Relaxed crystal structures

Hf2CuC (P63/mmc), relaxed in r2SCAN:
{"group": "P6_3/mmc", "cell": {"a": 3.26, "c": 13.325}, "sites": [["Hf", "4f", "1/3", "2/3", 0.5973], ["C", "2a", 0, 0, 0], ["Cu", "2c", "1/3", "2/3", 0.25]]}

Nb2ZnC (P63/mmc), relaxed in r2SCAN:
{"group": "P6_3/mmc", "cell": {"a": 3.138, "c": 13.624}, "sites": [["Nb", "4f", "1/3", "2/3", 0.5885], ["C", "2a", 0, 0, 0], ["Zn", "2c", "1/3", "2/3", 0.25]]}

Hf2GaC (R-3m), relaxed in r2SCAN:
{"group": "R-3m", "cell": {"a": 3.279, "c": 41.742}, "sites": [["Hf", "3a", 0, 0, 0], ["Hf", "3b", 0, 0, 0.5], ["Hf", "6c", 0, 0, 0.3948], ["C", "6c", 0, 0, 0.3001], ["Ga", "6c", 0, 0, 0.1147]]}

Ti2AuC (P63/mmc), relaxed in PBEsol:
{"group": "P6_3/mmc", "cell": {"a": 3.028, "c": 13.596}, "sites": [["Ti", "4f", "1/3", "2/3", 0.5853], ["C", "2a", 0, 0, 0], ["Au", "2c", "1/3", "2/3", 0.25]]}

Zr2PdC (Cmcm), relaxed in PBEsol:
{"group": "Cmcm", "cell": {"a": 3.226, "b": 16.572, "c": 4.675}, "sites": [["Zr", "4c", 0, 0.4024, 0.25], ["Zr", "4c", 0, 0.2086, 0.25], ["C", "4c", 0, 0.8048, 0.25], ["Pd", "4c", 0, 0.0436, 0.25]]}

Hf2AuC (Cmcm), relaxed in r2SCAN:
{"group": "Cmcm", "cell": {"a": 3.23, "b": 17.179, "c": 4.624}, "sites": [["Hf", "4c", 0, 0.3954, 0.25], ["Hf", "4c", 0, 0.2106, 0.25], ["C", "4c", 0, 0.8029, 0.25], ["Au", "4c", 0, 0.0451, 0.25]]}

Hf2AlC (Cmcm), relaxed in r2SCAN:
{"group": "Cmcm", "cell": {"a": 3.251, "b": 17.394, "c": 4.505}, "sites": [["Hf", "4c", 0, 0.3924, 0.25], ["Hf", "4c", 0, 0.2097, 0.25], ["C", "4c", 0, 0.8005, 0.25], ["Al", "4c", 0, 0.0402, 0.25]]}

Hf2GaC (Cmcm), relaxed in r2SCAN:
{"group": "Cmcm", "cell": {"a": 3.275, "b": 17.19, "c": 4.462}, "sites": [["Hf", "4c", 0, 0.3935, 0.25], ["Hf", "4c", 0, 0.2097, 0.25], ["C", "4c", 0, 0.8025, 0.25], ["Ga", "4c", 0, 0.0416, 0.25]]}

Hf2PdC (Cmcm), relaxed in PBEsol:
{"group": "Cmcm", "cell": {"a": 3.177, "b": 16.514, "c": 4.616}, "sites": [["Hf", "4c", 0, 0.402, 0.25], ["Hf", "4c", 0, 0.2086, 0.25], ["C", "4c", 0, 0.804, 0.25], ["Pd", "4c", 0, 0.044, 0.25]]}

Zr2PtC (Cmcm), relaxed in PBEsol:
{"group": "Cmcm", "cell": {"a": 3.206, "b": 16.71, "c": 4.666}, "sites": [["Zr", "4c", 0, 0.4028, 0.25], ["Zr", "4c", 0, 0.2084, 0.25], ["C", "4c", 0, 0.8035, 0.25], ["Pt", "4c", 0, 0.045, 0.25]]}

Hf2AuC (P4/nmm), relaxed in r2SCAN:
{"group": "P4/nmm", "origin": 2, "cell": {"a": 3.401, "c": 11.098}, "sites": [["Hf", "2c", 0.25, 0.25, 0.0976], ["Hf", "2c", 0.25, 0.25, 0.7034], ["C", "2c", 0.25, 0.25, 0.8985], ["Au", "2c", 0.25, 0.25, 0.4244]]}

Hf2AuC (Pmmn), relaxed in r2SCAN:
{"group": "Pmmn", "origin": 2, "cell": {"a": 3.247, "b": 4.476, "c": 9.003}, "sites": [["Hf", "2a", 0.25, 0.25, 0.0765], ["Hf", "2a", 0.25, 0.25, 0.7256], ["C", "2b", 0.25, 0.75, 0.1021], ["Au", "2a", 0.25, 0.25, 0.4064]]}
